Relaxed point defects in La2Te4O11 (C2/c)

Each is one defect in a periodic cell, named by the atoms that it adds and removes. Nearby atoms may have rearranged, and its site needn't be the most stable one. Unless it was free, the lattice is the bulk crystal's, which may come from another functional.

One Te vacancy (La12O66Te23, charge -3, atomic moments summing to 0.8 μB), loosely relaxed in r2SCAN:
101
Lattice="-6.4319 7.977 -0.0331 -6.4319 -7.977 -0.0331 -4.4563 0 15.9453" pbc="T T T"
La -5.148 -1.399 0.476
La -11.609 1.33 0.5
La -5.196 3.984 0.457
O -7.708 -5.926 0.738
O -7.687 -0.686 0.71
O -7.699 4.695 0.697
O -9.428 2.464 0.843
O -9.467 -2.856 0.872
O -2.997 -0.202 0.876
O -6.617 -3.158 1.58
O -6.622 2.171 1.556
O -6.637 7.51 1.59
O -3.877 -3.049 2.006
Te -8.797 -1.497 1.978
O -10.303 -0.363 1.98
Te -2.37 1.16 1.995
O -3.917 2.261 1.996
Te -8.773 3.827 1.952
O -5.366 -0.241 2.629
O -5.421 5.071 2.633
O -5.381 -5.557 2.686
Te -12.343 -1.212 3.125
Te -5.836 1.467 3.116
Te -5.851 -3.842 3.155
O -7.568 -4.474 3.912
O -7.569 0.783 3.862
O -7.624 6.113 3.886
Te -9.292 -3.809 4.692
Te -9.248 1.426 4.707
Te -2.911 -1.208 4.786
O -9.729 -5.533 5.161
O -9.69 -0.277 5.239
O -9.744 5.045 5.262
O -11.231 -3.006 5.844
Te -12.751 1.155 5.931
O -11.2 2.238 5.917
Te -6.33 3.853 5.906
Te -6.332 -1.602 5.999
O -4.763 -0.511 5.976
O -8.425 2.158 6.235
O -8.472 7.499 6.249
O -8.511 -3.14 6.263
O -12.099 -0.232 7.002
O -5.626 2.522 7.017
O -5.757 -2.976 7.139
O -7.399 -0.652 7.19
O -7.417 4.672 7.188
O -7.373 -5.971 7.258
La -9.905 -1.384 7.408
La -3.44 1.363 7.375
La -9.949 3.886 7.385
La -13.649 -1.301 8.623
O -9.635 0.672 8.632
La -7.155 1.393 8.582
O -9.909 5.77 8.713
O -11.445 -2.626 8.828
O -5.053 0.28 8.796
O -9.544 -4.717 8.873
La -7.1 -4.055 8.888
O -11.495 2.681 8.919
O -8.948 -7.836 9.256
O -8.664 3.16 9.533
O -8.619 -2.145 9.61
Te -4.095 -0.892 9.923
O -12.095 0.054 9.936
O -6.027 -1.895 10.01
Te -10.75 1.32 10.009
Te -10.762 -3.874 10.056
O -5.751 2.901 10.077
O -7.501 0.385 10.672
O -7.715 5.575 10.735
Te -7.602 -1.423 11.063
O -6.733 -4.282 11.23
Te -8.276 3.892 11.227
O -10.088 4.38 11.67
O -9.772 -0.668 12.081
O -9.652 -5.667 12.396
Te -11.439 -1.351 12.581
Te -11.875 3.729 12.648
Te -4.833 1.431 12.707
O -12.264 -5.076 13.206
O -5.694 -2.492 13.153
O -12.183 0.236 13.178
Te -8.74 -3.847 13.758
Te -15.154 -1.14 13.819
Te -8.704 1.408 13.839
O -13.797 -2.409 13.868
O -7.256 0.251 13.904
O -13.531 3.109 13.854
O -10.902 -2.155 14.243
O -10.856 -7.388 14.347
O -10.916 3.124 14.269
O -8.075 -2.511 14.965
O -14.487 0.162 15.004
O -8.1 2.765 15.024
O -9.793 -4.641 15.097
O -9.853 0.607 15.108
O -9.88 6.023 15.099
La -12.382 -3.934 15.222
La -5.933 -1.296 15.2
La -12.316 1.301 15.264

One interstitial Te atom (La12O66Te25, charge +4), loosely relaxed in r2SCAN:
103
Lattice="-6.4319 7.977 -0.0331 -6.4319 -7.977 -0.0331 -4.4563 0 15.9453" pbc="T T T"
La -5.042 3.269 0.202
La -5.011 -1.347 0.41
La -11.554 1.478 0.427
O -7.553 -0.835 0.536
O -7.617 -5.961 0.651
O -9.324 2.461 0.795
O -7.511 4.687 0.787
O -2.838 -0.285 0.865
O -9.26 -3.072 1.003
O -12.777 -0.52 1.293
Te -11.546 -1.909 1.424
O -6.586 1.998 1.59
O -6.573 -3.084 1.65
O -10.137 -0.67 1.804
O -3.81 2.097 1.941
Te -8.685 3.794 1.936
O -3.841 -3.101 1.952
Te -8.33 -1.732 1.95
Te -2.208 1.1 1.956
O -5.279 -5.478 2.656
O -5.451 -0.43 2.652
Te -5.591 -3.751 3.175
Te -5.849 1.285 3.178
O -11.667 -2.548 3.264
O -7.606 0.721 3.917
O -7.334 -4.421 4.16
O -7.547 6.054 4.541
Te -12.203 -1.29 4.65
Te -9.096 -3.902 4.721
Te -9.309 1.382 4.669
Te -3.02 -1.101 4.96
O -9.643 -5.583 5.224
O -9.759 -0.318 5.253
O -9.958 5.143 5.268
Te -12.952 1.447 5.845
O -11.673 -2.685 5.865
Te -6.427 -1.5 5.947
O -4.872 -0.362 5.869
O -11.29 2.312 5.892
Te -6.703 3.734 5.895
O -8.482 2.215 6.169
O -8.621 -3.13 6.371
O -2.278 -0.43 6.545
O -12.323 -0.211 6.68
O -5.757 2.575 6.981
O -5.795 -2.813 7.107
O -7.483 -0.58 7.184
O -7.654 4.579 7.233
O -7.476 -5.877 7.316
La -10.098 3.971 7.39
La -9.956 -1.318 7.492
La -3.607 1.43 7.468
La -13.809 -1.299 8.517
O -9.876 0.773 8.6
La -7.303 1.399 8.62
O -9.836 -4.55 8.736
La -7.329 -3.888 8.682
O -9.881 5.96 8.739
O -11.616 -2.412 8.85
O -5.153 0.241 8.911
O -11.606 2.935 8.941
O -8.786 -7.442 9.573
O -8.801 -2.042 9.629
O -8.822 3.153 9.633
O -12.477 0.414 9.869
Te -10.977 -3.763 9.997
Te -4.498 -1.123 10.028
Te -10.938 1.521 9.967
O -6.035 3.07 9.965
O -6.082 -2.173 10.057
O -7.509 -5.072 10.721
O -7.585 0.333 10.706
O -7.607 5.599 10.672
Te -14.39 1.175 11.11
Te -7.976 -1.394 11.206
Te -8.054 3.889 11.189
O -9.675 -6.091 11.943
O -9.738 -0.721 11.979
O -9.776 4.519 11.974
Te -11.461 -1.437 12.587
Te -4.968 1.245 12.583
Te -11.525 3.809 12.573
O -11.918 -5.03 13.018
O -12.024 0.253 13.063
O -12.047 5.494 13.075
Te -8.657 1.301 13.597
Te -15.059 -1.211 13.731
O -7.233 0.121 13.695
Te -8.604 -3.851 13.759
O -13.524 -2.285 13.79
O -13.571 2.951 13.763
O -10.816 -7.453 14.193
O -10.755 -2.122 14.194
O -10.857 3.081 14.184
O -7.876 2.704 14.631
O -7.938 -2.557 14.949
O -14.499 0.141 14.915
O -9.767 -4.61 15.039
La -12.251 -3.982 15.091
La -5.831 -1.335 15.144
O -9.701 0.763 15.102
O -9.67 5.854 15.062
La -12.355 1.232 15.164

One interstitial Te atom (La12O66Te25, charge +3, atomic moments summing to 0.7 μB), loosely relaxed in r2SCAN:
103
Lattice="-6.4319 7.977 -0.0331 -6.4319 -7.977 -0.0331 -4.4563 0 15.9453" pbc="T T T"
La -5.065 3.317 0.193
La -5.008 -1.317 0.43
La -11.554 1.501 0.424
O -7.604 -5.94 0.625
O -7.568 -0.78 0.567
O -7.525 4.694 0.748
O -2.829 -0.26 0.85
O -9.324 2.468 0.811
O -9.24 -3.037 1.004
O -12.781 -0.501 1.198
Te -11.552 -1.88 1.405
O -6.558 -3.029 1.632
O -6.579 2.041 1.589
O -3.837 -3.086 1.947
O -10.154 -0.65 1.906
Te -2.201 1.134 1.937
O -3.784 2.151 1.89
Te -8.678 3.813 1.937
Te -8.327 -1.707 1.975
O -5.312 -5.462 2.638
O -5.447 -0.38 2.65
Te -5.627 -3.744 3.17
Te -5.852 1.333 3.191
O -5.448 5.396 3.182
O -7.42 -4.347 4.008
O -7.576 0.806 3.951
Te -12.11 -1.215 4.617
Te -9.163 -3.898 4.71
Te -9.303 1.456 4.746
O -7.446 5.991 4.759
Te -2.893 -1.157 4.98
O -9.597 -5.611 5.209
O -9.672 -0.256 5.301
O -9.888 5.101 5.269
Te -12.972 1.443 5.843
Te -6.391 -1.498 5.929
O -4.83 -0.389 5.863
O -11.287 2.286 5.883
O -11.579 -2.931 5.978
Te -6.609 3.77 5.957
O -8.586 -3.159 6.338
O -8.53 2.19 6.294
O -2.268 -0.434 6.591
O -12.319 -0.225 6.639
O -5.768 2.468 7.018
O -5.77 -2.852 7.055
O -7.45 -0.638 7.207
O -7.614 4.558 7.324
O -7.453 -5.933 7.387
La -9.96 -1.364 7.443
La -10.065 3.964 7.404
La -3.62 1.419 7.46
La -13.802 -1.299 8.52
La -7.316 -3.893 8.639
O -9.908 0.714 8.603
La -7.317 1.379 8.577
O -9.853 -4.541 8.72
O -9.887 5.953 8.762
O -11.608 -2.373 8.899
O -5.15 0.239 8.929
O -11.59 2.932 8.958
O -8.812 -7.46 9.601
O -8.798 -2.069 9.612
O -8.825 3.117 9.638
O -12.504 0.425 9.884
Te -10.972 -3.756 10
Te -4.503 -1.123 10.042
Te -10.937 1.496 9.963
O -6.055 3.093 9.985
O -6.093 -2.172 10.051
O -7.54 -5.046 10.697
O -7.591 0.32 10.696
O -7.617 5.581 10.67
Te -14.395 1.2 11.107
Te -7.976 -1.41 11.179
Te -8.037 3.864 11.175
O -9.689 -6.074 11.932
O -9.788 4.496 11.949
O -9.753 -0.741 11.96
Te -11.524 3.802 12.546
Te -11.471 -1.439 12.587
Te -4.978 1.264 12.572
O -11.925 -5.017 13.025
O -12.08 5.476 13.046
O -12.031 0.251 13.07
Te -8.666 1.309 13.596
Te -15.064 -1.216 13.699
O -7.225 0.15 13.702
Te -8.624 -3.84 13.761
O -13.529 -2.292 13.776
O -13.618 2.931 13.774
O -10.813 -7.45 14.168
O -10.766 -2.106 14.204
O -10.877 3.061 14.162
O -7.899 2.723 14.622
O -7.952 -2.543 14.944
O -9.722 5.794 14.918
O -9.788 -4.591 15.041
O -14.524 0.089 14.955
La -12.26 -3.964 15.099
La -5.833 -1.333 15.115
O -9.707 0.776 15.104
La -12.382 1.236 15.168

La in place of one O atom (La13O65Te24, charge +2, atomic moments summing to 0.7 μB), loosely relaxed in r2SCAN:
102
Lattice="-6.4319 7.977 -0.0331 -6.4319 -7.977 -0.0331 -4.4563 0 15.9453" pbc="T T T"
La -11.422 0.966 0.193
O -7.603 4.196 0.191
La -5.128 -1.366 0.415
La -5.087 3.958 0.381
O -2.93 0.03 0.554
O -7.567 -0.691 0.658
O -9.259 -2.944 0.871
O -9.623 2.424 1.014
O -7.659 -5.748 1.096
O -3.184 -2.599 1.494
O -6.667 2.178 1.511
Te -8.568 3.818 1.761
O -10.182 -0.473 1.882
O -6.004 -3.158 1.965
Te -8.631 -1.537 1.951
Te -2.581 1.155 1.98
O -3.964 2.432 1.966
O -12.757 0.184 2.219
O -5.907 5.291 2.22
O -5.13 -0.01 2.505
La -6.158 -5.324 3.016
Te -5.852 1.571 3.101
Te -12.15 -1.253 3.323
Te -4.65 -2.853 3.481
O -7.513 0.728 3.859
O -7.438 6.399 4.204
O -7.784 -4.751 4.261
Te -9.22 1.345 4.667
Te -9.413 -3.92 4.862
Te -2.776 -0.981 4.976
O -9.673 -0.344 5.213
O -9.571 5.208 5.338
O -3.676 2.415 5.379
O -11.445 2.246 5.598
O -11.364 -3.017 5.972
Te -6.382 -1.519 5.958
O -4.815 -0.429 6.007
Te -12.927 1.112 5.997
Te -6.422 3.795 6.027
O -8.572 2.1 6.257
O -8.634 -3.218 6.428
O -8.513 7.548 6.592
O -5.724 -2.928 7.012
O -12.135 -0.151 7.116
O -5.814 2.467 7.201
O -7.521 -5.938 7.279
O -7.458 -0.747 7.303
O -7.533 4.645 7.268
La -10.012 -1.372 7.401
La -10.01 3.922 7.364
La -3.637 1.346 7.536
La -7.322 -3.95 8.605
La -13.738 -1.337 8.626
La -7.327 1.263 8.631
O -9.822 0.633 8.742
O -9.858 -4.665 8.826
O -11.585 2.808 8.844
O -9.849 5.901 8.75
O -11.578 -2.47 8.942
O -5.15 0.154 9.003
O -8.767 3.125 9.573
O -8.792 -7.515 9.678
O -8.799 -2.173 9.677
O -12.449 0.355 10.041
Te -10.931 1.474 9.994
Te -10.954 -3.82 10.077
O -6.031 -2.327 10.078
Te -4.476 -1.235 10.075
O -6.069 3.043 10.098
O -7.589 -5.091 10.725
O -7.524 5.518 10.746
O -7.546 0.207 10.755
Te -7.99 -1.507 11.241
Te -14.448 1.175 11.206
Te -7.988 3.787 11.157
O -9.787 4.527 11.823
O -9.729 -0.806 12.024
O -9.764 -6.205 12.055
Te -11.469 3.853 12.512
Te -11.467 -1.435 12.63
Te -5.113 1.103 12.666
O -12.07 -5.17 13.085
O -11.988 0.247 13.144
O -11.951 5.544 13.08
Te -15.125 -1.332 13.695
O -7.149 0.235 13.72
Te -8.767 -4.016 13.768
O -13.715 -2.531 13.79
Te -8.643 1.4 13.753
O -13.662 2.893 13.815
O -10.708 3.103 14.062
O -10.889 -2.212 14.251
O -4.493 0.457 14.336
O -8.118 -2.533 14.732
O -14.355 0.069 14.722
O -7.954 2.697 14.939
O -9.787 0.619 15.025
O -9.817 -4.794 15.14
La -12.304 -4.076 15.162
La -6.007 -1.514 15.189
La -12.243 1.404 15.202
O -9.785 6.089 15.173
